Relaxed structures from a DFT study of an adlayer of iPr-amd on Si-terminated CoSi2(111)

They can include metastable forms and reference structures, such as a clean host or a free molecule. Learned potentials proposed many of the starting structures, and made any amorphous part.

A slab (C8Co48H17N2Si96), relaxed in rev-vdW-DF2 with the first 72 atoms held:
171
Lattice="13.1029 0 0 -6.5515 11.3475 0 0 0 32.5" pbc="T T F"
Si 4.368 0 6
Si 10.919 0 6
Si 1.092 1.891 6
Si 7.643 1.891 6
Si -2.184 3.783 6
Si 4.368 3.783 6
Si 1.092 5.674 6
Si 7.643 5.674 6
Si -2.184 7.565 6
Si 4.368 7.565 6
Si -5.46 9.456 6
Si 1.092 9.456 6
Co 2.184 0 6.772
Co 8.735 0 6.772
Co -1.092 1.891 6.772
Co 5.46 1.891 6.772
Co 2.184 3.783 6.772
Co 8.735 3.783 6.772
Co -1.092 5.674 6.772
Co 5.459 5.674 6.772
Co -4.368 7.565 6.772
Co 2.184 7.565 6.772
Co -1.092 9.456 6.772
Co 5.459 9.456 6.772
Si 0 0 7.544
Si 6.551 0 7.544
Si 3.276 1.891 7.544
Si 9.827 1.891 7.544
Si 0 3.783 7.544
Si 6.551 3.783 7.544
Si -3.276 5.674 7.544
Si 3.276 5.674 7.544
Si 0 7.565 7.544
Si 6.551 7.565 7.544
Si -3.276 9.456 7.544
Si 3.276 9.456 7.544
Si 2.184 0 9.088
Si 8.735 0 9.088
Si -1.092 1.891 9.088
Si 5.46 1.891 9.088
Si 2.184 3.783 9.088
Si 8.735 3.783 9.088
Si -1.092 5.674 9.088
Si 5.459 5.674 9.088
Si -4.368 7.565 9.088
Si 2.184 7.565 9.088
Si -1.092 9.456 9.088
Si 5.459 9.456 9.088
Co 0 0 9.861
Co 6.551 0 9.861
Co 3.276 1.891 9.861
Co 9.827 1.891 9.861
Co 0 3.783 9.861
Co 6.551 3.783 9.861
Co -3.276 5.674 9.861
Co 3.276 5.674 9.861
Co 0 7.565 9.861
Co 6.551 7.565 9.861
Co -3.276 9.456 9.861
Co 3.276 9.456 9.861
Si 4.368 0 10.633
Si 10.919 0 10.633
Si 1.092 1.891 10.633
Si 7.643 1.891 10.633
Si -2.184 3.783 10.633
Si 4.368 3.783 10.633
Si 1.092 5.674 10.633
Si 7.643 5.674 10.633
Si -2.184 7.565 10.633
Si 4.368 7.565 10.633
Si -5.46 9.456 10.633
Si 1.092 9.456 10.633
Si 0.003 0.004 12.183
Si 3.272 1.887 12.184
Si 9.826 1.889 12.183
Si 0.01 3.793 12.187
Si 6.548 3.774 12.184
Si 3.268 5.675 12.181
Si 9.827 5.668 12.18
Si 0.002 7.564 12.187
Si 6.533 7.567 12.186
Si -3.282 9.456 12.182
Si 3.271 9.457 12.182
Si 0.004 11.336 12.188
Co 10.921 0 12.932
Co 1.095 1.898 12.941
Co 7.644 1.884 12.937
Co -2.179 3.778 12.931
Co 4.357 3.78 12.938
Co 7.644 5.672 12.928
Co -2.19 7.563 12.923
Co 7.638 9.458 12.935
Co -2.186 11.345 12.932
Co 1.099 5.688 12.964
Co 4.341 7.572 12.968
Co 1.099 9.445 12.959
Si 2.182 0.002 13.724
Si -1.084 1.896 13.718
Si 5.461 1.883 13.712
Si 2.185 3.791 13.736
Si 8.736 3.776 13.712
Si -1.097 5.674 13.707
Si 5.454 5.672 13.666
Si 8.725 7.567 13.706
Si -1.096 9.451 13.707
Si 5.458 9.461 13.715
Si 2.192 11.341 13.725
Si 2.175 7.566 13.797
Si 4.36 0.002 15.246
Si 10.947 0.034 15.233
Si 10.919 3.765 15.243
Si 7.666 5.663 15.237
Si -2.214 7.559 15.222
Si 1.106 1.903 15.256
Si 7.662 1.875 15.251
Si 4.372 3.758 15.253
Si 1.089 5.681 15.283
Si 4.339 7.565 15.281
Si -5.457 9.467 15.25
Si 1.097 9.463 15.269
Co 5.473 5.657 15.928
Co 2.186 0.005 16.032
Co -1.074 1.897 16.024
Co 5.468 1.877 16.017
Co 2.199 3.796 16.05
Co 8.747 3.769 16.019
Co -1.113 5.65 16.003
Co -4.368 7.565 16.014
Co -1.106 9.457 16.001
Co 5.45 9.456 16.019
Co 2.209 11.326 16.038
Co 2.146 7.569 16.179
Si 6.566 3.773 16.647
Si -0.111 7.541 16.605
Si 6.559 7.558 16.629
Si 3.284 1.894 16.72
Si 9.842 1.882 16.712
Si 0.007 3.782 16.716
Si 3.285 5.672 16.716
Si 9.819 5.672 16.71
Si -3.28 9.453 16.711
Si 3.336 9.502 16.749
Si -6.548 11.345 16.706
Si 0.001 11.345 16.679
N 2.704 8.294 18.066
H 0.877 9.25 18.245
N 3.73 6.218 18.468
H 4.391 4.285 18.604
C 3.613 7.481 18.799
C 1.606 8.86 18.973
H 6.406 5.783 19.13
H 0.697 6.877 19.156
C 4.325 5.131 19.312
H 2.621 10.771 19.319
H 5.49 7.861 19.728
C 0.941 7.75 19.781
H 4.348 9.207 19.83
H 2.326 4.535 19.938
C 5.73 5.34 19.876
C 4.434 8.12 19.88
C 1.995 10.046 19.86
H 6.133 4.349 20.132
H 1.065 10.57 20.135
H 0.001 8.13 20.208
C 3.307 4.747 20.387
H 1.578 7.416 20.614
H 5.741 5.949 20.789
H 2.491 9.746 20.793
H 3.655 3.84 20.902
H 4.141 7.779 20.886
H 3.192 5.543 21.139

A slab (C8Co48H17N2Si96), relaxed in rev-vdW-DF2 with the first 72 atoms held:
171
Lattice="13.1029 0 0 -6.5515 11.3475 0 0 0 32.5" pbc="T T F"
Si 4.368 0 6
Si 10.919 0 6
Si 1.092 1.891 6
Si 7.643 1.891 6
Si -2.184 3.783 6
Si 4.368 3.783 6
Si 1.092 5.674 6
Si 7.643 5.674 6
Si -2.184 7.565 6
Si 4.368 7.565 6
Si -5.46 9.456 6
Si 1.092 9.456 6
Co 2.184 0 6.772
Co 8.735 0 6.772
Co -1.092 1.891 6.772
Co 5.46 1.891 6.772
Co 2.184 3.783 6.772
Co 8.735 3.783 6.772
Co -1.092 5.674 6.772
Co 5.459 5.674 6.772
Co -4.368 7.565 6.772
Co 2.184 7.565 6.772
Co -1.092 9.456 6.772
Co 5.459 9.456 6.772
Si 0 0 7.544
Si 6.551 0 7.544
Si 3.276 1.891 7.544
Si 9.827 1.891 7.544
Si 0 3.783 7.544
Si 6.551 3.783 7.544
Si -3.276 5.674 7.544
Si 3.276 5.674 7.544
Si 0 7.565 7.544
Si 6.551 7.565 7.544
Si -3.276 9.456 7.544
Si 3.276 9.456 7.544
Si 2.184 0 9.088
Si 8.735 0 9.088
Si -1.092 1.891 9.088
Si 5.46 1.891 9.088
Si 2.184 3.783 9.088
Si 8.735 3.783 9.088
Si -1.092 5.674 9.088
Si 5.459 5.674 9.088
Si -4.368 7.565 9.088
Si 2.184 7.565 9.088
Si -1.092 9.456 9.088
Si 5.459 9.456 9.088
Co 0 0 9.861
Co 6.551 0 9.861
Co 3.276 1.891 9.861
Co 9.827 1.891 9.861
Co 0 3.783 9.861
Co 6.551 3.783 9.861
Co -3.276 5.674 9.861
Co 3.276 5.674 9.861
Co 0 7.565 9.861
Co 6.551 7.565 9.861
Co -3.276 9.456 9.861
Co 3.276 9.456 9.861
Si 4.368 0 10.633
Si 10.919 0 10.633
Si 1.092 1.891 10.633
Si 7.643 1.891 10.633
Si -2.184 3.783 10.633
Si 4.368 3.783 10.633
Si 1.092 5.674 10.633
Si 7.643 5.674 10.633
Si -2.184 7.565 10.633
Si 4.368 7.565 10.633
Si -5.46 9.456 10.633
Si 1.092 9.456 10.633
Si 0.012 0.013 12.188
Si 3.268 1.894 12.183
Si 9.822 1.887 12.181
Si 0.001 3.779 12.188
Si 6.528 3.784 12.188
Si 3.273 5.671 12.182
Si 9.82 5.671 12.181
Si 0.005 7.55 12.187
Si 6.557 7.568 12.183
Si -3.279 9.452 12.184
Si 3.278 9.455 12.181
Si -0.006 11.344 12.184
Co 4.355 0.001 12.934
Co 7.636 1.892 12.931
Co 10.911 3.779 12.925
Co 7.638 5.673 12.934
Co -2.186 7.558 12.929
Co 4.373 7.564 12.93
Co -5.456 9.464 12.94
Co 1.094 9.45 12.926
Co 4.373 11.346 12.93
Co 1.101 1.906 12.969
Co 4.34 3.785 12.978
Co 1.099 5.657 12.959
Si 2.185 0.009 13.74
Si 5.45 1.889 13.693
Si 12.008 1.893 13.709
Si 8.723 3.783 13.709
Si -1.096 5.667 13.707
Si 5.458 5.676 13.714
Si 2.193 7.559 13.708
Si 8.733 7.565 13.721
Si -1.091 9.45 13.697
Si 5.469 9.463 13.715
Si 2.183 11.345 13.705
Si 2.175 3.781 13.808
Si 7.647 1.888 15.24
Si 10.886 3.777 15.225
Si -2.192 7.564 15.24
Si 4.401 7.602 15.229
Si 1.113 9.444 15.234
Si -2.185 11.326 15.248
Si 4.368 11.332 15.24
Si 1.104 1.902 15.297
Si 4.332 3.775 15.301
Si 1.097 5.683 15.266
Si 7.645 5.68 15.251
Si -5.442 9.467 15.256
Co 5.448 1.873 15.972
Co 11.991 1.869 16.002
Co 8.727 3.78 16.019
Co -1.103 5.675 16.003
Co 5.456 5.672 16.016
Co -4.365 7.567 16.029
Co 2.209 7.554 16.011
Co -1.082 9.445 15.993
Co 5.481 9.462 16.022
Co 2.195 11.342 16.009
Co 2.201 0.012 16.057
Co 2.144 3.79 16.196
Si -0.113 3.757 16.613
Si 0.021 11.332 16.616
Si 0.003 0.003 16.708
Si 9.82 1.891 16.707
Si 6.55 3.768 16.661
Si 3.337 5.736 16.717
Si 9.823 5.667 16.71
Si 0.001 7.575 16.661
Si 6.555 7.561 16.704
Si -3.26 9.452 16.707
Si 3.289 9.453 16.701
Si 3.273 1.875 16.818
N 2.681 4.6 18.056
H 0.878 5.613 18.202
N 3.514 2.476 18.634
C 3.52 3.773 18.843
H -1.562 11.337 18.795
C 1.597 5.228 18.944
H 2.45 0.023 19.174
H 0.599 3.298 19.202
H 2.682 7.11 19.199
H 5.99 1.373 19.314
C 5.127 0.748 19.581
H 4.615 5.438 19.601
C 3.863 1.569 19.775
C 0.888 4.18 19.794
C 2.047 6.427 19.781
C 4.393 4.405 19.891
C 2.645 0.678 20.035
H 5.342 3.855 19.97
H 1.145 6.992 20.065
H 1.742 1.275 20.225
H -0.033 4.622 20.205
H 5.352 0.217 20.518
H 1.508 3.847 20.642
H 4.001 2.215 20.653
H 2.563 6.141 20.707
H 2.842 0.049 20.916
H 3.921 4.421 20.887

A slab (C8Co48H17N2Si96), relaxed in rev-vdW-DF2 with the first 72 atoms held:
171
Lattice="13.1029 0 0 -6.5515 11.3475 0 0 0 32.5" pbc="T T F"
Si 4.368 0 6
Si 10.919 0 6
Si 1.092 1.891 6
Si 7.643 1.891 6
Si -2.184 3.783 6
Si 4.368 3.783 6
Si 1.092 5.674 6
Si 7.643 5.674 6
Si -2.184 7.565 6
Si 4.368 7.565 6
Si -5.46 9.456 6
Si 1.092 9.456 6
Co 2.184 0 6.772
Co 8.735 0 6.772
Co -1.092 1.891 6.772
Co 5.46 1.891 6.772
Co 2.184 3.783 6.772
Co 8.735 3.783 6.772
Co -1.092 5.674 6.772
Co 5.459 5.674 6.772
Co -4.368 7.565 6.772
Co 2.184 7.565 6.772
Co -1.092 9.456 6.772
Co 5.459 9.456 6.772
Si 0 0 7.544
Si 6.551 0 7.544
Si 3.276 1.891 7.544
Si 9.827 1.891 7.544
Si 0 3.783 7.544
Si 6.551 3.783 7.544
Si -3.276 5.674 7.544
Si 3.276 5.674 7.544
Si 0 7.565 7.544
Si 6.551 7.565 7.544
Si -3.276 9.456 7.544
Si 3.276 9.456 7.544
Si 2.184 0 9.088
Si 8.735 0 9.088
Si -1.092 1.891 9.088
Si 5.46 1.891 9.088
Si 2.184 3.783 9.088
Si 8.735 3.783 9.088
Si -1.092 5.674 9.088
Si 5.459 5.674 9.088
Si -4.368 7.565 9.088
Si 2.184 7.565 9.088
Si -1.092 9.456 9.088
Si 5.459 9.456 9.088
Co 0 0 9.861
Co 6.551 0 9.861
Co 3.276 1.891 9.861
Co 9.827 1.891 9.861
Co 0 3.783 9.861
Co 6.551 3.783 9.861
Co -3.276 5.674 9.861
Co 3.276 5.674 9.861
Co 0 7.565 9.861
Co 6.551 7.565 9.861
Co -3.276 9.456 9.861
Co 3.276 9.456 9.861
Si 4.368 0 10.633
Si 10.919 0 10.633
Si 1.092 1.891 10.633
Si 7.643 1.891 10.633
Si -2.184 3.783 10.633
Si 4.368 3.783 10.633
Si 1.092 5.674 10.633
Si 7.643 5.674 10.633
Si -2.184 7.565 10.633
Si 4.368 7.565 10.633
Si -5.46 9.456 10.633
Si 1.092 9.456 10.633
Si 3.277 1.884 12.18
Si 9.842 1.918 12.189
Si -0.001 3.781 12.181
Si 6.547 3.779 12.181
Si -3.268 5.67 12.175
Si 3.248 5.672 12.192
Si -0.002 7.561 12.183
Si 6.548 7.563 12.182
Si -3.262 9.425 12.19
Si 3.278 9.459 12.181
Si -0.003 11.346 12.18
Si 6.549 11.343 12.18
Co 10.918 0.007 12.932
Co 1.092 1.885 12.923
Co 7.644 1.889 12.927
Co 4.363 3.782 12.931
Co 7.647 5.67 12.931
Co 4.363 7.563 12.93
Co 1.091 9.457 12.923
Co 7.644 9.453 12.928
Co -2.186 11.337 12.931
Co -2.158 3.814 12.991
Co 1.051 5.672 12.977
Co -2.16 7.529 12.99
Si 8.739 0.006 13.705
Si -1.087 1.889 13.713
Si 5.456 1.886 13.71
Si 2.179 3.775 13.705
Si 8.736 3.784 13.685
Si 5.453 5.673 13.702
Si 2.179 7.568 13.705
Si 8.736 7.557 13.686
Si -1.088 9.455 13.71
Si 5.457 9.457 13.711
Si -4.364 11.336 13.706
Si -1.094 5.672 13.868
Si 10.915 -0.001 15.246
Si 1.11 1.858 15.219
Si 7.634 1.88 15.236
Si 4.368 3.773 15.242
Si 7.627 5.673 15.249
Si 4.368 7.571 15.24
Si 1.108 9.485 15.22
Si 7.633 9.464 15.239
Si -2.188 11.345 15.244
Si -2.178 3.814 15.324
Si 1.077 5.672 15.293
Si -2.177 7.531 15.323
Co 8.733 0.002 16.011
Co 5.452 1.88 16.016
Co 12.011 1.886 16.009
Co 2.187 3.776 16.002
Co 8.723 3.776 15.957
Co 5.449 5.672 16.002
Co 2.187 7.565 16.002
Co 8.724 7.565 15.96
Co -1.094 9.457 16.007
Co 5.451 9.463 16.019
Co -4.37 11.339 16.014
Co -1.076 5.674 16.417
Si 0.056 3.671 16.637
Si 0.055 7.673 16.639
Si 3.268 1.885 16.703
Si 9.815 1.887 16.671
Si 6.541 3.772 16.663
Si 3.288 5.672 16.679
Si 6.542 7.571 16.662
Si -3.288 9.454 16.673
Si 3.266 9.459 16.704
Si -6.549 11.346 16.706
Si 0.002 11.343 16.703
Si 9.761 5.675 16.757
H 1.019 5.657 18.248
H 7.751 5.646 18.368
N -1.019 5.624 18.452
N 9.778 5.618 18.562
C 0.329 5.643 19.106
C -2.127 5.56 19.185
C 8.447 5.639 19.227
H 0.296 7.821 19.312
H 0.33 3.47 19.391
H 8.403 3.475 19.448
H 8.445 7.808 19.366
H 1.801 4.3 19.924
C 0.703 4.377 19.892
C 0.632 6.936 19.875
C 8.103 4.37 20.012
C 8.163 6.942 19.982
H 1.723 7.023 19.998
H 7.011 4.328 20.151
H 7.083 7.008 20.183
C -2.102 5.347 20.676
H -2.133 4.266 20.882
H 0.335 4.375 20.926
H 0.178 6.98 20.874
H 8.682 7.016 20.948
H 8.564 4.334 21.008
H -1.203 5.753 21.136
H -2.966 5.805 21.157

A slab (C16Co48H34N4Si96), relaxed in rev-vdW-DF2 with the first 72 atoms held:
198
Lattice="13.1029 0 0 -6.5515 11.3475 0 0 0 32.5" pbc="T T F"
Si 4.368 0 6
Si 10.919 0 6
Si 1.092 1.891 6
Si 7.643 1.891 6
Si -2.184 3.783 6
Si 4.368 3.783 6
Si 1.092 5.674 6
Si 7.643 5.674 6
Si -2.184 7.565 6
Si 4.368 7.565 6
Si -5.46 9.456 6
Si 1.092 9.456 6
Co 2.184 0 6.772
Co 8.735 0 6.772
Co -1.092 1.891 6.772
Co 5.46 1.891 6.772
Co 2.184 3.783 6.772
Co 8.735 3.783 6.772
Co -1.092 5.674 6.772
Co 5.459 5.674 6.772
Co -4.368 7.565 6.772
Co 2.184 7.565 6.772
Co -1.092 9.456 6.772
Co 5.459 9.456 6.772
Si 0 0 7.544
Si 6.551 0 7.544
Si 3.276 1.891 7.544
Si 9.827 1.891 7.544
Si 0 3.783 7.544
Si 6.551 3.783 7.544
Si -3.276 5.674 7.544
Si 3.276 5.674 7.544
Si 0 7.565 7.544
Si 6.551 7.565 7.544
Si -3.276 9.456 7.544
Si 3.276 9.456 7.544
Si 2.184 0 9.088
Si 8.735 0 9.088
Si -1.092 1.891 9.088
Si 5.46 1.891 9.088
Si 2.184 3.783 9.088
Si 8.735 3.783 9.088
Si -1.092 5.674 9.088
Si 5.459 5.674 9.088
Si -4.368 7.565 9.088
Si 2.184 7.565 9.088
Si -1.092 9.456 9.088
Si 5.459 9.456 9.088
Co 0 0 9.861
Co 6.551 0 9.861
Co 3.276 1.891 9.861
Co 9.827 1.891 9.861
Co 0 3.783 9.861
Co 6.551 3.783 9.861
Co -3.276 5.674 9.861
Co 3.276 5.674 9.861
Co 0 7.565 9.861
Co 6.551 7.565 9.861
Co -3.276 9.456 9.861
Co 3.276 9.456 9.861
Si 4.368 0 10.633
Si 10.919 0 10.633
Si 1.092 1.891 10.633
Si 7.643 1.891 10.633
Si -2.184 3.783 10.633
Si 4.368 3.783 10.633
Si 1.092 5.674 10.633
Si 7.643 5.674 10.633
Si -2.184 7.565 10.633
Si 4.368 7.565 10.633
Si -5.46 9.456 10.633
Si 1.092 9.456 10.633
Si 6.541 0.017 12.19
Si 3.266 1.885 12.178
Si 9.82 1.892 12.182
Si -0.01 3.765 12.188
Si 6.559 3.783 12.185
Si 3.283 5.684 12.178
Si 9.827 5.662 12.178
Si 0.006 7.576 12.178
Si 6.572 7.564 12.19
Si -3.279 9.463 12.185
Si 3.278 9.46 12.179
Si -6.547 11.342 12.183
Co 10.921 0.003 12.926
Co 4.367 3.781 12.916
Co 1.095 5.678 12.919
Co -2.185 7.564 12.916
Co 4.38 7.577 12.931
Co 1.097 9.473 12.932
Co 4.349 0.004 12.955
Co 1.091 1.868 12.969
Co 7.643 1.904 12.957
Co 10.899 3.77 12.97
Co 7.657 5.659 12.956
Co -5.448 9.462 12.958
Si 8.738 0.015 13.722
Si 5.447 1.896 13.713
Si 12.008 1.884 13.726
Si 2.179 3.779 13.662
Si -1.092 5.667 13.66
Si 5.463 5.681 13.691
Si -4.356 7.556 13.714
Si 2.191 7.577 13.704
Si -1.087 9.463 13.691
Si 5.472 9.466 13.721
Si 8.728 3.779 13.793
Si -4.367 11.339 13.792
Si 4.353 3.81 15.209
Si 1.112 5.706 15.221
Si -2.152 7.566 15.21
Si 4.376 7.609 15.241
Si 1.128 9.486 15.242
Si 4.356 11.329 15.211
Si 1.105 1.863 15.285
Si 7.63 1.891 15.265
Si 10.888 3.779 15.286
Si 7.65 5.66 15.27
Si -5.452 9.444 15.265
Si -2.198 11.346 15.269
Co 2.191 3.803 15.936
Co -1.077 5.691 15.933
Co 8.75 0.041 16.043
Co -1.092 1.89 16.044
Co 5.425 1.9 16.02
Co 5.449 5.711 15.989
Co -4.342 7.537 16.021
Co 2.202 7.595 16.015
Co -1.054 9.465 15.988
Co 5.487 9.487 16.041
Co 8.69 3.772 16.184
Co -4.353 11.304 16.181
Si 0.011 3.803 16.598
Si 6.432 3.814 16.604
Si 3.272 5.694 16.65
Si 0.019 7.57 16.648
Si -3.188 9.369 16.606
Si 6.546 0.009 16.679
Si 3.27 1.906 16.713
Si -3.255 5.673 16.711
Si 6.562 7.565 16.681
Si 3.293 9.485 16.716
Si 13.036 0.035 16.753
Si 9.894 1.854 16.759
N 1.307 0.051 18.076
N 9.207 3.053 18.088
H 7.394 2.069 18.222
H -5.165 9.337 18.239
N 2.61 1.968 18.484
N -2.884 5.141 18.487
H 4.037 3.414 18.706
H -2.359 7.104 18.694
C 1.585 1.223 18.822
C 10.062 3.889 18.845
C 8.115 2.45 18.965
C -5.204 10.163 18.969
H 1.724 4.507 19.057
H -0.255 5.621 19.063
H 7.165 4.41 19.169
H -3.035 10.354 19.176
H 9.162 0.553 19.281
H 5.733 10.095 19.288
C 3.257 2.99 19.365
C -2.33 6.222 19.36
C 8.499 1.241 19.827
C 7.421 3.534 19.786
C 2.405 4.166 19.848
C -0.881 6.085 19.838
C 6.664 9.894 19.838
C -3.921 10.138 19.794
H -0.272 1.04 19.85
H 10.881 2.219 19.877
H 0.468 2.649 19.935
H 7.575 0.679 20.042
C 0.674 1.575 19.958
C 10.758 3.295 20.032
H -0.483 7.096 20.014
H 4.644 1.499 20.143
H 3.083 5.003 20.078
H 8.789 6.679 20.136
H 6.658 8.819 20.082
H 6.489 3.126 20.197
H -1.359 3.747 20.156
H -3.796 9.138 20.23
C 3.958 2.272 20.519
C -3.3 6.476 20.514
H 8.037 3.871 20.634
H -3.953 10.86 20.626
H 8.952 1.513 20.79
H 1.836 3.939 20.762
H -0.787 5.526 20.781
H 6.668 10.447 20.787
H 1.107 1.331 20.943
H 10.196 3.447 20.967
H 4.533 3.004 21.105
H -2.955 7.346 21.092
H 3.237 1.8 21.203
H 9.757 5.621 21.204

A slab (C16Co48H34N4Si96), relaxed in rev-vdW-DF2 with the first 72 atoms held:
198
Lattice="13.1029 0 0 -6.5515 11.3475 0 0 0 32.5" pbc="T T F"
Si 4.368 0 6
Si 10.919 0 6
Si 1.092 1.891 6
Si 7.643 1.891 6
Si -2.184 3.783 6
Si 4.368 3.783 6
Si 1.092 5.674 6
Si 7.643 5.674 6
Si -2.184 7.565 6
Si 4.368 7.565 6
Si -5.46 9.456 6
Si 1.092 9.456 6
Co 2.184 0 6.772
Co 8.735 0 6.772
Co -1.092 1.891 6.772
Co 5.46 1.891 6.772
Co 2.184 3.783 6.772
Co 8.735 3.783 6.772
Co -1.092 5.674 6.772
Co 5.459 5.674 6.772
Co -4.368 7.565 6.772
Co 2.184 7.565 6.772
Co -1.092 9.456 6.772
Co 5.459 9.456 6.772
Si 0 0 7.544
Si 6.551 0 7.544
Si 3.276 1.891 7.544
Si 9.827 1.891 7.544
Si 0 3.783 7.544
Si 6.551 3.783 7.544
Si -3.276 5.674 7.544
Si 3.276 5.674 7.544
Si 0 7.565 7.544
Si 6.551 7.565 7.544
Si -3.276 9.456 7.544
Si 3.276 9.456 7.544
Si 2.184 0 9.088
Si 8.735 0 9.088
Si -1.092 1.891 9.088
Si 5.46 1.891 9.088
Si 2.184 3.783 9.088
Si 8.735 3.783 9.088
Si -1.092 5.674 9.088
Si 5.459 5.674 9.088
Si -4.368 7.565 9.088
Si 2.184 7.565 9.088
Si -1.092 9.456 9.088
Si 5.459 9.456 9.088
Co 0 0 9.861
Co 6.551 0 9.861
Co 3.276 1.891 9.861
Co 9.827 1.891 9.861
Co 0 3.783 9.861
Co 6.551 3.783 9.861
Co -3.276 5.674 9.861
Co 3.276 5.674 9.861
Co 0 7.565 9.861
Co 6.551 7.565 9.861
Co -3.276 9.456 9.861
Co 3.276 9.456 9.861
Si 4.368 0 10.633
Si 10.919 0 10.633
Si 1.092 1.891 10.633
Si 7.643 1.891 10.633
Si -2.184 3.783 10.633
Si 4.368 3.783 10.633
Si 1.092 5.674 10.633
Si 7.643 5.674 10.633
Si -2.184 7.565 10.633
Si 4.368 7.565 10.633
Si -5.46 9.456 10.633
Si 1.092 9.456 10.633
Si 13.099 0.004 12.17
Si 3.242 1.886 12.185
Si 9.829 1.897 12.175
Si 0.014 3.809 12.184
Si 6.546 3.779 12.176
Si 9.838 5.649 12.185
Si 3.272 5.678 12.17
Si 0.002 7.571 12.175
Si 6.518 7.56 12.185
Si -3.281 9.453 12.176
Si 3.29 9.483 12.184
Si 0.011 11.322 12.185
Co 7.64 1.886 12.916
Co 4.356 3.779 12.924
Co 7.643 5.672 12.919
Co -2.187 7.559 12.916
Co 7.632 9.452 12.924
Co -2.184 11.345 12.919
Co 10.935 0.042 12.971
Co 1.048 1.898 12.976
Co -2.158 3.754 12.971
Co 1.108 5.716 12.971
Co 4.324 7.572 12.976
Co 1.117 9.427 12.971
Si 8.738 0.004 13.697
Si 5.452 1.884 13.688
Si 2.182 3.792 13.675
Si 8.733 3.776 13.693
Si -1.089 5.678 13.697
Si 5.451 5.668 13.673
Si 8.728 7.558 13.688
Si -1.094 9.45 13.693
Si 5.458 9.466 13.676
Si -4.376 11.342 13.673
Si -1.088 1.898 13.838
Si 2.188 7.571 13.839
Si 7.611 1.885 15.206
Si 4.376 3.756 15.238
Si 7.647 5.66 15.223
Si -2.216 7.558 15.207
Si 7.651 9.43 15.239
Si -2.18 11.333 15.223
Si 10.962 0.05 15.285
Si 1.053 1.859 15.305
Si 10.923 3.757 15.282
Si 1.135 5.723 15.285
Si 4.329 7.532 15.305
Si 1.097 9.431 15.282
Co 2.187 3.764 15.948
Co 5.46 5.649 15.949
Co 5.462 9.438 15.948
Co -4.367 11.323 15.948
Co 5.457 1.87 15.998
Co 8.736 3.773 15.993
Co -1.095 5.663 15.99
Co 8.733 7.543 15.998
Co -1.091 9.447 15.993
Co 2.181 11.336 15.99
Co 12.002 1.891 16.404
Co 2.176 7.564 16.404
Si 3.276 1.862 16.633
Si 9.706 1.874 16.628
Si 0.071 3.858 16.598
Si -0.121 7.548 16.629
Si 6.552 7.536 16.634
Si 3.347 9.531 16.597
Si 6.543 0.005 16.678
Si 6.561 3.766 16.655
Si 9.818 5.679 16.678
Si -3.266 9.44 16.654
Si 3.303 5.602 16.752
Si 6.578 11.277 16.752
H -2.144 3.721 18.233
H 1.135 9.394 18.234
N -1.088 1.978 18.449
H 4.374 3.909 18.364
H -5.449 9.587 18.365
N 2.19 7.651 18.45
N 3.332 5.648 18.564
N -6.495 11.325 18.564
C -1.785 3.136 19.094
C 1.495 8.809 19.095
C -0.493 1.045 19.185
C 4.007 4.5 19.224
C 2.785 6.717 19.185
C -5.817 10.179 19.224
H 9.481 1.974 19.333
H 2.205 3.296 19.305
H 0.035 4.327 19.311
H -0.346 7.651 19.335
H 5.487 8.972 19.311
H 3.316 9.997 19.309
H 5.867 5.595 19.459
H -3.958 11.279 19.453
C 10.044 2.757 19.865
H 9.392 3.644 19.922
C -0.887 4.107 19.873
C 0.222 8.43 19.869
H -0.427 9.318 19.932
C 2.394 9.78 19.872
C 3.045 3.563 19.963
C 5.264 4.865 20.02
H -1.428 5.06 19.986
C 6.329 9.239 19.966
C -4.56 10.551 20.018
H 1.854 10.734 19.983
H 5.875 3.958 20.149
H 3.582 2.635 20.219
H 6.869 8.311 20.217
H -3.948 9.645 20.153
C -0.348 1.161 20.681
C 2.936 6.834 20.681
H 0.606 1.66 20.916
H 10.226 2.41 20.893
H -0.608 3.752 20.874
H 2.642 3.984 20.897
H 3.892 7.33 20.91
H 0.407 8.077 20.894
H 2.672 9.427 20.874
H 5.93 9.656 20.903
H 5.05 5.268 21.019
H -4.775 10.959 21.014
H 11.95 1.742 21.128
H 2.135 7.419 21.13
H 12.768 0.177 21.155
H 2.947 5.851 21.156
